Relaxed structures: I4/mmm In(101) on Pm-3m SrTiO3(100)

5 cells of In(101) on 3 of SrTiO3(100), with [1-3-1] along [011]; the film is strained by −0.3% and −3.8% in the plane and +3.6% along its normal. The learned potential PET-MAD placed the film on the substrate, for up to three pairs of terminations. DFT then relaxed up to 6 Å on each side of the interface, with the rest of the substrate held and the rest of the film rigid, and the same atoms of each slab alone.

The strained slab of I4/mmm In(101) alone (In25), relaxed in r2SCAN+rVV10:
25
Lattice="3.902 3.902 0 -7.804 3.902 0 0 0 25.6" pbc="T T F"
In 0.007 0.108 7.307
In -2.332 2.449 7.304
In 0.79 3.228 7.313
In -4.676 4.789 7.309
In -1.552 5.57 7.295
In 1.332 1.45 10.039
In -4.13 3.011 10.033
In -1.011 3.795 10.033
In 2.113 4.574 10.037
In -3.349 6.132 10.032
In -0.465 1.953 12.793
In 2.656 2.733 12.793
In -5.928 3.514 12.793
In -2.806 4.294 12.793
In 0.315 5.074 12.793
In 0.076 0.116 15.542
In -2.265 2.457 15.542
In 0.856 3.237 15.542
In -4.606 4.798 15.542
In -1.485 5.579 15.542
In 1.401 1.419 18.308
In -4.062 2.979 18.308
In -0.94 3.76 18.308
In 2.182 4.54 18.308
In -3.281 6.101 18.308

The interface (In25O45Sr15Ti15), relaxed in r2SCAN+rVV10:
100
Lattice="3.902 3.902 0 -7.804 3.902 0 0 0 44.8" pbc="T T F"
O -1.954 1.948 6.718
O 1.948 1.948 6.718
O -1.954 5.85 6.718
Sr -7.8 3.904 6.926
Sr -3.898 3.904 6.926
Sr 0.004 3.904 6.926
Ti -1.95 1.952 8.618
Ti 1.952 1.952 8.618
Ti -1.95 5.854 8.618
O -0.001 1.949 8.664
O -5.854 3.9 8.663
O -1.952 3.9 8.663
O 1.95 3.9 8.663
O -3.903 5.851 8.664
O -0.001 5.851 8.664
O -1.952 1.949 10.629
O 1.95 1.949 10.629
O -1.952 5.851 10.629
Sr 0.002 0.001 10.672
Sr -3.9 3.903 10.672
Sr 0.002 3.903 10.672
O -3.902 1.951 12.564
Ti -1.951 1.951 12.564
O 0 1.951 12.564
Ti 1.951 1.951 12.564
O -5.853 3.902 12.564
O -1.951 3.902 12.564
O 1.951 3.902 12.564
O -3.902 5.853 12.564
Ti -1.951 5.853 12.564
Sr 0 0 14.515
O -1.951 1.951 14.515
O 1.951 1.951 14.515
Sr -3.902 3.902 14.515
Sr 0 3.902 14.515
O -1.951 5.853 14.515
O -3.902 1.951 16.466
Ti -1.951 1.951 16.466
O 0 1.951 16.466
Ti 1.951 1.951 16.466
O -5.853 3.902 16.466
O -1.951 3.902 16.466
O 1.951 3.902 16.466
O -3.902 5.853 16.466
Ti -1.951 5.853 16.466
Sr 0 0 18.417
O -1.951 1.951 18.417
O 1.951 1.951 18.417
Sr -3.902 3.902 18.417
Sr 0 3.902 18.417
O -1.951 5.853 18.417
Ti -1.949 1.932 20.329
O 1.939 3.907 20.328
Ti -5.838 5.847 20.334
Ti -1.942 5.838 20.326
O -3.915 1.967 20.352
O -0.011 1.954 20.431
O -5.867 3.916 20.401
O -1.951 3.9 20.398
O -3.902 5.853 20.361
O -2.067 1.869 22.342
O 2.013 2.066 22.336
O -1.955 5.863 22.323
Sr -3.896 3.872 22.356
Sr 0.02 3.881 22.353
Sr -3.892 7.786 22.35
O -0.028 1.966 24.133
Ti -1.885 1.943 24.177
O -5.907 3.934 24.16
O -1.946 3.911 24.172
Ti -5.831 5.775 24.177
Ti -1.936 5.796 24.158
O -3.92 5.84 24.346
O -3.962 2.031 24.395
O 1.911 3.938 24.441
In -4.168 2.393 26.798
In 1.967 3.897 26.782
In -3.54 5.521 26.893
In -1.13 3.196 27.091
In -6.625 4.668 27.108
In 0.939 4.541 29.728
In 0.118 1.45 29.844
In -5.31 2.96 29.754
In -2.225 3.788 29.845
In -4.528 6.099 29.797
In -1.374 1.616 32.581
In 1.748 2.397 32.581
In -3.715 3.957 32.581
In -0.594 4.738 32.581
In -2.935 7.079 32.581
In -3.174 2.12 35.33
In -0.053 2.901 35.33
In 3.069 3.681 35.33
In -5.515 4.462 35.33
In -2.394 5.242 35.33
In 0.492 1.082 38.096
In -4.971 2.643 38.096
In -1.849 3.423 38.096
In 1.273 4.203 38.096
In -4.19 5.764 38.096
